Relaxed structures: I4/mmm Bi2O2Se(112) on P-4m2 AlGaAs2(100) [zincblende (110)]

3 cells of Bi2O2Se(112) on 5 of AlGaAs2(100), with [1-10] along [001]; the film is strained by +3.2% and −0.6% in the plane and −0.7% along its normal. The learned potential PET-MAD placed the film on the substrate, for up to three pairs of terminations. DFT then relaxed up to 6 Å on each side of the interface, with the rest of the substrate held and the rest of the film rigid, and the same atoms of each slab alone.

The interface (30 Al, 60 As, 54 Bi, 30 Ga, 54 O and 27 Se atoms), relaxed in r2SCAN+rVV10:
255
Lattice="0 5.6719 0 -19.9796 0 0 0 0 60.48" pbc="T T F"
As -17.985 4.082 7.78
As -13.989 4.082 7.78
As -9.993 4.082 7.78
As -5.997 4.082 7.78
As -2.001 4.082 7.78
Ga -15.986 5.254 8.472
Ga -11.991 5.254 8.472
Ga -7.995 5.254 8.472
Ga -3.999 5.254 8.472
Ga -0.003 5.254 8.472
Al -17.982 2.846 9.911
Al -13.986 2.846 9.911
Al -9.99 2.846 9.911
Al -5.994 2.846 9.911
Al -1.998 2.846 9.911
As -15.986 1.431 10.029
As -11.99 1.431 10.029
As -7.994 1.431 10.029
As -3.998 1.431 10.029
As -0.002 1.431 10.029
As -17.979 4.216 11.984
As -13.983 4.216 11.984
As -9.987 4.216 11.984
As -5.991 4.216 11.984
As -1.995 4.216 11.984
Ga -19.976 5.653 12.027
Ga -15.98 5.653 12.027
Ga -11.984 5.653 12.027
Ga -7.988 5.653 12.027
Ga -3.992 5.653 12.027
As -15.984 1.421 14.005
As -11.988 1.421 14.005
As -7.992 1.421 14.005
As -3.996 1.421 14.005
As 0 1.421 14.005
Al -17.982 2.836 14.005
Al -13.986 2.836 14.005
Al -9.99 2.836 14.005
Al -5.994 2.836 14.005
Al -1.998 2.836 14.005
Ga -15.984 0 16.003
Ga -11.988 0 16.003
Ga -7.992 0 16.003
Ga -3.996 0 16.003
Ga 0 0 16.003
As -17.982 4.251 16.003
As -13.986 4.251 16.003
As -9.99 4.251 16.003
As -5.994 4.251 16.003
As -1.998 4.251 16.003
As -15.984 1.421 18.001
As -11.988 1.421 18.001
As -7.992 1.421 18.001
As -3.996 1.421 18.001
As 0 1.421 18.001
Al -17.982 2.836 18.001
Al -13.986 2.836 18.001
Al -9.99 2.836 18.001
Al -5.994 2.836 18.001
Al -1.998 2.836 18.001
Ga -15.984 0 19.999
Ga -11.988 0 19.999
Ga -7.992 0 19.999
Ga -3.996 0 19.999
Ga 0 0 19.999
As -17.982 4.251 19.999
As -13.986 4.251 19.999
As -9.99 4.251 19.999
As -5.994 4.251 19.999
As -1.998 4.251 19.999
As -15.984 1.421 21.997
As -11.988 1.421 21.997
As -7.992 1.421 21.997
As -3.996 1.421 21.997
As 0 1.421 21.997
Al -17.982 2.836 21.997
Al -13.986 2.836 21.997
Al -9.99 2.836 21.997
Al -5.994 2.836 21.997
Al -1.998 2.836 21.997
Ga -15.984 0 23.995
Ga -11.988 0 23.995
Ga -7.992 0 23.995
Ga -3.996 0 23.995
Ga 0 0 23.995
As -17.982 4.251 23.995
As -13.986 4.251 23.995
As -9.99 4.251 23.995
As -5.994 4.251 23.995
As -1.998 4.251 23.995
As -3.995 1.446 25.93
As -15.983 1.436 25.991
As -12.006 1.413 25.971
As -7.973 1.413 25.979
As -19.973 1.455 25.953
Al -9.989 2.796 25.976
Al -1.984 2.843 25.99
Al -17.985 2.878 26.037
Al -5.99 2.852 26.023
Al -13.991 2.865 26.056
Ga -3.929 5.645 27.845
Ga -11.914 5.619 27.923
Ga -8.018 5.593 27.912
Ga -15.985 0.029 27.997
Ga -0.107 0.126 27.983
As -9.963 4.157 27.988
As -1.975 4.228 27.996
As -18.059 4.383 28.018
As -13.969 4.253 28.139
As -5.958 4.27 28.068
As -3.853 1.516 29.715
As -11.824 1.441 29.826
As -7.994 1.37 29.861
As -16.057 1.585 29.875
Al -5.978 2.649 29.943
Al -18.233 2.85 29.898
As -0.133 1.331 30.077
Al -13.87 2.757 30.168
Al -9.854 2.979 30.177
Al -1.928 3.03 30.173
O -9.702 4.247 31.373
O -2.293 4.141 31.501
Bi -3.949 5.446 31.794
Bi -17.484 0.507 32.001
Bi -11.171 5.598 32.073
Se -18.832 3.404 32.301
Se -6.109 2.936 32.41
Se -13.078 3.397 32.368
Bi -7.62 0.584 32.494
O -9.524 1.513 32.619
O -15.929 4.829 32.701
O -2.623 1.106 32.77
O -15.982 1.824 32.882
Bi -0.702 0.101 33.408
Bi -14.334 0.484 33.429
Bi -16.535 3.38 34.228
Bi -3.249 2.533 34.327
Bi -9.861 2.791 34.451
O -1.395 1.625 35.03
O -1.511 4.482 34.96
Se -18.277 0.448 35.148
Se -4.793 0.382 35.132
O -8.163 1.645 35.053
O -8.268 4.36 35.114
O -14.765 4.762 35.123
Se -11.497 0.454 35.234
O -14.81 1.869 35.201
Bi -6.597 3.074 35.843
Bi -19.711 3.001 35.921
Bi -13.169 3.216 35.879
Bi -8.753 0.13 36.7
Bi -2.114 0.061 36.767
Bi -15.392 0.43 36.868
O -13.7 1.75 37.58
O -7.04 1.75 37.58
O -0.38 1.75 37.58
Se -17.029 3.165 37.582
Se -10.369 3.165 37.582
Se -3.709 3.165 37.582
O -13.7 4.587 37.58
O -7.041 4.587 37.58
O -0.381 4.587 37.58
Bi -18.658 0.328 38.314
Bi -11.998 0.328 38.314
Bi -5.338 0.328 38.314
Bi -14.273 3.181 39.326
Bi -7.613 3.181 39.326
Bi -0.954 3.181 39.326
Se -15.91 0.329 40.068
Se -9.25 0.329 40.068
Se -2.591 0.329 40.068
O -19.241 1.751 40.066
O -12.581 1.751 40.066
O -5.921 1.751 40.066
O -19.241 4.585 40.067
O -12.581 4.585 40.067
O -5.921 4.585 40.067
Bi -17.539 3.164 40.801
Bi -10.879 3.164 40.801
Bi -4.219 3.164 40.801
Bi -19.814 0.345 41.813
Bi -13.154 0.345 41.813
Bi -6.494 0.345 41.813
O -18.122 1.75 42.554
O -11.462 1.75 42.554
O -4.802 1.75 42.554
Se -14.791 3.165 42.555
Se -8.131 3.165 42.555
Se -1.471 3.165 42.555
O -18.122 4.587 42.553
O -11.462 4.587 42.553
O -4.803 4.587 42.553
Bi -16.42 0.328 43.288
Bi -9.76 0.328 43.288
Bi -3.1 0.328 43.288
Bi -18.695 3.181 44.3
Bi -12.035 3.181 44.3
Bi -5.375 3.181 44.3
Se -13.672 0.329 45.042
Se -7.012 0.329 45.042
Se -0.352 0.329 45.042
O -17.003 1.751 45.04
O -10.343 1.751 45.04
O -3.683 1.751 45.04
O -17.003 4.585 45.041
O -10.343 4.585 45.041
O -3.683 4.585 45.041
Bi -15.301 3.164 45.775
Bi -8.641 3.164 45.775
Bi -1.981 3.164 45.775
Bi -17.576 0.345 46.787
Bi -10.916 0.345 46.787
Bi -4.256 0.345 46.787
O -15.884 1.75 47.527
O -9.224 1.75 47.527
O -2.564 1.75 47.527
Se -19.213 3.165 47.529
Se -12.553 3.165 47.529
Se -5.893 3.165 47.529
O -15.884 4.587 47.527
O -9.224 4.587 47.527
O -2.564 4.587 47.527
Bi -14.182 0.328 48.262
Bi -7.522 0.328 48.262
Bi -0.862 0.328 48.262
Bi -16.413 3.171 49.328
Bi -9.753 3.171 49.328
Bi -3.093 3.171 49.328
Se -18.098 0.329 50.035
Se -11.438 0.329 50.035
Se -4.779 0.329 50.035
O -14.792 1.706 50.025
O -8.132 1.706 50.025
O -1.472 1.706 50.025
O -14.79 4.624 50.027
O -8.131 4.624 50.027
O -1.471 4.624 50.027
Bi -19.654 3.168 50.896
Bi -12.994 3.168 50.896
Bi -6.334 3.168 50.896
Bi -15.151 0.333 51.752
Bi -8.491 0.333 51.752
Bi -1.831 0.333 51.752
O -13.514 1.659 52.428
O -6.855 1.659 52.428
O -0.195 1.659 52.428
Se -17.094 3.165 52.38
Se -10.434 3.165 52.38
Se -3.774 3.165 52.38
O -13.516 4.676 52.427
O -6.856 4.676 52.427
O -0.197 4.676 52.427
Bi -18.475 0.331 52.735
Bi -11.815 0.331 52.735
Bi -5.155 0.331 52.735

The strained slab of I4/mmm Bi2O2Se(112) alone (54 Bi, 54 O and 27 Se atoms), relaxed in r2SCAN+rVV10:
135
Lattice="0 5.6719 0 -19.9796 0 0 0 0 33.6" pbc="T T F"
Bi -17.726 0.317 6.601
Bi -11.066 0.317 6.601
Bi -4.407 0.317 6.601
O -16.038 1.642 6.916
O -9.378 1.643 6.916
O -2.718 1.642 6.916
O -16.038 4.661 6.915
O -9.378 4.66 6.915
O -2.719 4.662 6.915
Se -19.133 3.151 6.963
Se -12.472 3.15 6.963
Se -5.813 3.15 6.963
Bi -14.396 0.315 7.6
Bi -7.736 0.315 7.6
Bi -1.076 0.315 7.6
Bi -16.547 3.153 8.444
Bi -9.887 3.153 8.444
Bi -3.227 3.153 8.444
Se -18.132 0.315 9.297
Se -11.472 0.315 9.297
Se -4.812 0.315 9.297
O -14.758 1.69 9.318
O -8.098 1.69 9.318
O -1.438 1.69 9.318
O -14.757 4.614 9.319
O -8.097 4.614 9.318
O -1.438 4.614 9.318
Bi -19.795 3.15 9.982
Bi -13.135 3.15 9.982
Bi -6.476 3.15 9.982
Bi -15.313 0.321 11.117
Bi -8.653 0.321 11.117
Bi -1.994 0.321 11.117
O -13.676 1.731 11.824
O -7.016 1.731 11.824
O -0.356 1.731 11.824
Se -17.005 3.147 11.826
Se -10.345 3.147 11.826
Se -3.685 3.147 11.826
O -13.676 4.569 11.824
O -7.016 4.569 11.824
O -0.356 4.569 11.824
Bi -18.634 0.309 12.558
Bi -11.974 0.309 12.558
Bi -5.314 0.309 12.558
Bi -14.249 3.162 13.571
Bi -7.589 3.162 13.571
Bi -0.929 3.162 13.571
Se -15.886 0.311 14.313
Se -9.226 0.311 14.313
Se -2.566 0.311 14.313
O -19.217 1.733 14.311
O -12.557 1.733 14.311
O -5.897 1.733 14.311
O -19.217 4.567 14.311
O -12.557 4.567 14.311
O -5.897 4.567 14.311
Bi -17.515 3.145 15.045
Bi -10.855 3.145 15.045
Bi -4.195 3.145 15.045
Bi -19.79 0.326 16.057
Bi -13.13 0.326 16.057
Bi -6.47 0.326 16.057
O -18.098 1.731 16.798
O -11.438 1.731 16.798
O -4.778 1.731 16.798
Se -14.767 3.147 16.8
Se -8.107 3.147 16.8
Se -1.447 3.147 16.8
O -18.098 4.569 16.798
O -11.438 4.569 16.798
O -4.778 4.569 16.798
Bi -16.396 0.309 17.532
Bi -9.736 0.309 17.532
Bi -3.076 0.309 17.532
Bi -18.671 3.162 18.544
Bi -12.011 3.162 18.544
Bi -5.351 3.162 18.544
Se -13.648 0.311 19.286
Se -6.988 0.311 19.286
Se -0.328 0.311 19.286
O -16.979 1.733 19.284
O -10.319 1.733 19.284
O -3.659 1.733 19.284
O -16.979 4.567 19.285
O -10.319 4.567 19.285
O -3.659 4.567 19.285
Bi -15.277 3.145 20.019
Bi -8.617 3.145 20.019
Bi -1.957 3.145 20.019
Bi -17.552 0.326 21.031
Bi -10.892 0.326 21.031
Bi -4.232 0.326 21.031
O -15.86 1.731 21.772
O -9.2 1.731 21.772
O -2.54 1.731 21.772
Se -19.188 3.147 21.773
Se -12.529 3.147 21.773
Se -5.869 3.147 21.773
O -15.86 4.569 21.771
O -9.2 4.569 21.771
O -2.54 4.569 21.771
Bi -14.158 0.309 22.506
Bi -7.498 0.309 22.506
Bi -0.838 0.309 22.506
Bi -16.388 3.152 23.573
Bi -9.728 3.152 23.573
Bi -3.068 3.152 23.573
Se -18.074 0.31 24.279
Se -11.414 0.31 24.279
Se -4.754 0.31 24.279
O -14.767 1.688 24.27
O -8.107 1.688 24.27
O -1.448 1.688 24.27
O -14.766 4.606 24.271
O -8.106 4.606 24.271
O -1.446 4.606 24.271
Bi -19.629 3.149 25.14
Bi -12.969 3.149 25.14
Bi -6.309 3.149 25.14
Bi -15.126 0.315 25.996
Bi -8.467 0.315 25.996
Bi -1.807 0.315 25.996
Se -17.069 3.147 26.624
Se -10.41 3.147 26.624
Se -3.75 3.147 26.624
O -13.49 1.64 26.672
O -6.83 1.64 26.672
O -0.17 1.64 26.672
O -13.492 4.658 26.671
O -6.832 4.658 26.671
O -0.172 4.658 26.671
Bi -18.451 0.313 26.979
Bi -11.791 0.313 26.979
Bi -5.131 0.313 26.979

The interface (30 Al, 60 As, 54 Bi, 30 Ga, 54 O and 27 Se atoms), relaxed in r2SCAN+rVV10:
255
Lattice="0 5.6719 0 -19.9796 0 0 0 0 60.48" pbc="T T F"
As -15.992 1.241 7.667
As -11.997 1.241 7.667
As -8.001 1.241 7.667
As -4.005 1.241 7.667
As -0.009 1.241 7.667
Al -17.99 2.427 8.324
Al -13.994 2.427 8.324
Al -9.998 2.427 8.324
Al -6.002 2.427 8.324
Al -2.006 2.427 8.324
Ga -15.984 0.022 9.814
Ga -11.988 0.022 9.814
Ga -7.992 0.022 9.814
Ga -3.996 0.022 9.814
Ga 0 0.022 9.814
As -17.983 4.26 9.906
As -13.987 4.26 9.906
As -9.991 4.26 9.906
As -5.995 4.26 9.906
As -1.999 4.26 9.906
As -15.986 1.405 11.881
As -11.991 1.405 11.881
As -7.995 1.405 11.881
As -3.999 1.405 11.881
As -0.003 1.405 11.881
Al -17.983 2.828 11.906
Al -13.988 2.828 11.906
Al -9.992 2.828 11.906
Al -5.996 2.828 11.906
Al -2 2.828 11.906
Ga -15.984 0 13.892
Ga -11.988 0 13.892
Ga -7.992 0 13.892
Ga -3.996 0 13.892
Ga 0 0 13.892
As -17.982 4.251 13.892
As -13.986 4.251 13.892
As -9.99 4.251 13.892
As -5.994 4.251 13.892
As -1.998 4.251 13.892
As -15.984 1.421 15.89
As -11.988 1.421 15.89
As -7.992 1.421 15.89
As -3.996 1.421 15.89
As 0 1.421 15.89
Al -17.982 2.836 15.89
Al -13.986 2.836 15.89
Al -9.99 2.836 15.89
Al -5.994 2.836 15.89
Al -1.998 2.836 15.89
Ga -15.984 0 17.888
Ga -11.988 0 17.888
Ga -7.992 0 17.888
Ga -3.996 0 17.888
Ga 0 0 17.888
As -17.982 4.251 17.888
As -13.986 4.251 17.888
As -9.99 4.251 17.888
As -5.994 4.251 17.888
As -1.998 4.251 17.888
As -15.984 1.421 19.886
As -11.988 1.421 19.886
As -7.992 1.421 19.886
As -3.996 1.421 19.886
As 0 1.421 19.886
Al -17.982 2.836 19.886
Al -13.986 2.836 19.886
Al -9.99 2.836 19.886
Al -5.994 2.836 19.886
Al -1.998 2.836 19.886
Ga -15.984 0 21.884
Ga -11.988 0 21.884
Ga -7.992 0 21.884
Ga -3.996 0 21.884
Ga 0 0 21.884
As -17.982 4.251 21.884
As -13.986 4.251 21.884
As -9.99 4.251 21.884
As -5.994 4.251 21.884
As -1.998 4.251 21.884
As -15.984 1.421 23.882
As -11.988 1.421 23.882
As -7.992 1.421 23.882
As -3.996 1.421 23.882
As 0 1.421 23.882
Al -17.982 2.836 23.882
Al -13.986 2.836 23.882
Al -9.99 2.836 23.882
Al -5.994 2.836 23.882
Al -1.998 2.836 23.882
Ga -15.98 5.647 25.838
Ga -3.988 5.642 25.846
Ga -11.964 0.027 25.914
Ga -8.019 0.018 25.939
As -9.99 4.235 25.906
As -1.989 4.242 25.877
As -17.991 4.251 25.854
As -13.967 4.276 25.859
As -6.012 4.253 25.87
Ga -0.011 5.671 25.879
As -15.971 1.457 27.802
As -3.938 1.453 27.816
Al -6.011 2.743 27.802
Al -18.018 2.783 27.805
As -0.025 1.406 27.895
As -11.998 1.487 27.919
Al -13.985 2.881 27.857
Al -1.949 2.887 27.914
As -8.025 1.395 28.02
Al -9.986 2.909 27.985
Ga -15.907 5.379 29.434
Ga -3.859 5.353 29.424
As -5.904 4.165 29.735
As -17.999 4.275 29.698
Ga -12.174 0.012 29.863
Ga -0.05 5.66 29.894
As -14.035 4.055 29.978
As -1.927 4.102 30.039
As -10.032 4.366 29.953
Ga -7.851 5.647 30.105
Se -12.893 0.744 32.189
Se -19.917 0.793 32.221
Bi -11.589 3.448 32.176
Se -6.931 0.707 32.298
Bi -18.393 3.455 32.321
Bi -5.259 3.369 32.419
O -3.521 2.061 32.682
O -16.688 2.159 32.693
O -9.985 2.142 32.799
O -3.585 4.769 32.791
O -16.688 4.853 32.75
O -10.038 4.833 32.926
Bi -1.903 3.43 33.215
Bi -15.059 3.512 33.336
Bi -8.429 3.511 33.512
Bi -17.145 0.661 34.304
Bi -10.607 0.684 34.318
Bi -3.874 0.596 34.395
O -15.5 2.089 35.101
O -2.239 2.066 35.093
O -15.493 4.937 35.125
O -2.214 4.934 35.115
O -8.872 2.129 35.218
Se -12.278 3.521 35.213
O -8.865 4.94 35.247
Se -18.918 3.531 35.297
Se -5.592 3.513 35.355
Bi -0.513 0.629 35.979
Bi -13.792 0.661 36.013
Bi -7.216 0.673 35.984
Bi -16.136 3.508 36.839
Bi -2.807 3.477 36.843
Bi -9.494 3.531 36.918
Se -17.776 0.664 37.674
Se -11.116 0.664 37.674
Se -4.456 0.664 37.674
O -14.447 2.087 37.672
O -7.787 2.087 37.672
O -1.127 2.087 37.672
O -14.447 4.921 37.672
O -7.787 4.921 37.672
O -1.127 4.921 37.672
Bi -19.405 3.499 38.407
Bi -12.745 3.499 38.407
Bi -6.085 3.499 38.407
Bi -15.02 0.68 39.419
Bi -8.36 0.68 39.419
Bi -1.7 0.68 39.419
O -13.328 2.085 40.159
O -6.668 2.085 40.159
O -0.008 2.085 40.159
Se -16.657 3.5 40.161
Se -9.997 3.5 40.161
Se -3.337 3.5 40.161
O -13.328 4.923 40.159
O -6.668 4.923 40.159
O -0.008 4.923 40.159
Bi -18.286 0.663 40.893
Bi -11.626 0.663 40.893
Bi -4.966 0.663 40.893
Bi -13.901 3.516 41.905
Bi -7.241 3.516 41.905
Bi -0.581 3.516 41.905
Se -15.538 0.664 42.648
Se -8.878 0.664 42.648
Se -2.218 0.664 42.648
O -18.869 2.087 42.646
O -12.209 2.087 42.646
O -5.549 2.087 42.646
O -18.868 4.921 42.646
O -12.209 4.921 42.646
O -5.549 4.921 42.646
Bi -17.166 3.499 43.38
Bi -10.507 3.499 43.38
Bi -3.847 3.499 43.38
Bi -19.441 0.68 44.392
Bi -12.782 0.68 44.392
Bi -6.122 0.68 44.392
O -17.749 2.085 45.133
O -11.089 2.085 45.133
O -4.43 2.085 45.133
Se -14.418 3.5 45.134
Se -7.759 3.5 45.134
Se -1.099 3.5 45.134
O -17.75 4.923 45.132
O -11.09 4.923 45.132
O -4.43 4.923 45.132
Bi -16.047 0.663 45.867
Bi -9.388 0.663 45.867
Bi -2.728 0.663 45.867
Bi -18.322 3.516 46.879
Bi -11.662 3.516 46.879
Bi -5.003 3.516 46.879
Se -19.959 0.664 47.621
Se -13.3 0.664 47.621
Se -6.64 0.664 47.621
O -16.631 2.087 47.619
O -9.971 2.087 47.619
O -3.311 2.087 47.619
O -16.63 4.921 47.62
O -9.97 4.921 47.62
O -3.311 4.921 47.62
Bi -14.928 3.499 48.354
Bi -8.269 3.499 48.354
Bi -1.609 3.499 48.354
Bi -17.159 0.67 49.421
Bi -10.499 0.67 49.421
Bi -3.839 0.67 49.421
O -15.537 2.123 50.12
O -8.877 2.123 50.12
O -2.217 2.123 50.12
Se -18.845 3.5 50.127
Se -12.185 3.5 50.127
Se -5.525 3.5 50.127
O -15.538 4.878 50.118
O -8.878 4.878 50.118
O -2.219 4.878 50.118
Bi -13.74 0.667 50.988
Bi -7.08 0.667 50.988
Bi -0.42 0.667 50.988
Bi -15.897 3.504 51.844
Bi -9.237 3.504 51.844
Bi -2.578 3.504 51.844
Se -17.84 0.664 52.472
Se -11.18 0.664 52.472
Se -4.521 0.664 52.472
O -14.263 2.175 52.519
O -7.603 2.175 52.519
O -0.943 2.175 52.519
O -14.261 4.83 52.521
O -7.601 4.83 52.521
O -0.941 4.83 52.521
Bi -19.222 3.502 52.827
Bi -12.562 3.502 52.827
Bi -5.902 3.502 52.827
